Relaxed surfaces of H2S5Cd5BrCl (Pmn21)

Miller indices refer to the conventional cell with roughly a = 4.1 Å, b = 38.6 Å, c = 4.1 Å. A slab's termination, or an adsorbate's site, needn't be the most stable one. Unless it was free, the lattice is the bulk crystal's, which may come from another functional.

A (010) slab (2 Br, 10 Cd, 2 Cl, 4 H and 10 S atoms), relaxed in r2SCAN+D3(BJ):
28
Lattice="4.158 0 0 0 4.1421 0 0 0 51.2867" pbc="T T F"
Cl 3.155 0 7.134
Cd 1.089 0 8.535
S 0.881 2.071 9.986
H 2.139 2.071 10.464
Br 2.879 0 12.589
Cd 0.801 0 14.182
S 0.795 2.071 15.634
Cd 2.873 2.071 17.086
S 2.876 0 18.545
Cd 0.798 0 19.995
S 0.78 2.071 21.456
Cd 2.843 2.071 22.907
S 3.072 0 24.367
H 1.83 0 24.883
H 3.909 2.071 26.404
S 0.993 2.071 26.92
Cd 0.764 0 28.38
S 2.859 0 29.831
Cd 2.877 2.071 31.292
S 0.797 2.071 32.742
Cd 0.794 0 34.201
S 2.874 0 35.653
Cd 2.88 2.071 37.105
Br 0.8 2.071 38.697
H 0.06 0 40.823
S 2.96 0 41.3
Cd 3.168 2.071 42.752
Cl 1.076 2.071 44.153

A (010) slab (2 Br, 10 Cd, 2 Cl, 4 H and 10 S atoms), relaxed in r2SCAN+D3(BJ):
28
Lattice="4.158 0 0 0 4.1421 0 0 0 51.6948" pbc="T T F"
H 3.901 2.071 7.202
S 0.992 2.071 7.701
Cd 0.774 0 9.178
S 2.865 0 10.631
Cd 2.879 2.071 12.094
S 0.799 2.071 13.544
Cd 0.796 0 15.003
S 2.876 0 16.454
Cd 2.882 2.071 17.906
Br 0.801 2.071 19.494
H 0.055 0 21.593
S 2.956 0 22.07
Cd 3.163 2.071 23.518
Cl 1.072 2.071 24.89
Cl 3.151 0 26.805
Cd 1.084 0 28.177
S 0.877 2.071 29.625
H 2.134 2.071 30.102
Br 2.88 0 32.201
Cd 0.803 0 33.789
S 0.797 2.071 35.241
Cd 2.875 2.071 36.692
S 2.878 0 38.151
Cd 0.8 0 39.601
S 0.786 2.071 41.063
Cd 2.853 2.071 42.517
S 3.071 0 43.994
H 1.822 0 44.492
